Relaxed crystal structures

LiNbWO4 (Pmm2), relaxed in r2SCAN+U:
{"group": "Pmm2", "cell": {"a": 2.862, "b": 5.485, "c": 4.952}, "sites": [["W", "1a", 0, 0, 0], ["Nb", "1c", 0.5, 0, 0.5039], ["Li", "1d", 0.5, 0.5, 0.1841], ["O", "2g", 0, 0.2341, 0.3237], ["O", "2h", 0.5, 0.2269, 0.845]]}

GeWO4 (C2/m), relaxed in r2SCAN+U:
{"group": "C2/m", "cell": {"a": 9.267, "b": 5.752, "c": 4.648, "beta": 91.38}, "sites": [["Ge", "4i", 0.2397, 0, 0.5083], ["W", "4g", 0, 0.274, 0], ["O", "4i", 0.1001, 0, 0.7928], ["O", "4i", 0.3808, 0, 0.2234], ["O", "8j", 0.1538, 0.2563, 0.3109]]}

WSiO4 (C2/m), relaxed in r2SCAN+U:
{"group": "C2/m", "cell": {"a": 9.086, "b": 5.505, "c": 4.551, "beta": 91.35}, "sites": [["Si", "4i", 0.2436, 0, 0.5062], ["W", "4g", 0, 0.2704, 0], ["O", "4i", 0.1084, 0, 0.7779], ["O", "4i", 0.3778, 0, 0.2339], ["O", "8j", 0.1579, 0.254, 0.3178]]}

WSiO4 (C2/m), relaxed in PBEsol:
{"group": "C2/m", "cell": {"a": 9.078, "b": 5.448, "c": 4.555, "beta": 91.67}, "sites": [["Si", "4i", 0.2413, 0, 0.5079], ["W", "4g", 0, 0.279, 0], ["O", "4i", 0.1064, 0, 0.7819], ["O", "4i", 0.3746, 0, 0.2337], ["O", "8j", 0.1562, 0.2549, 0.317]]}
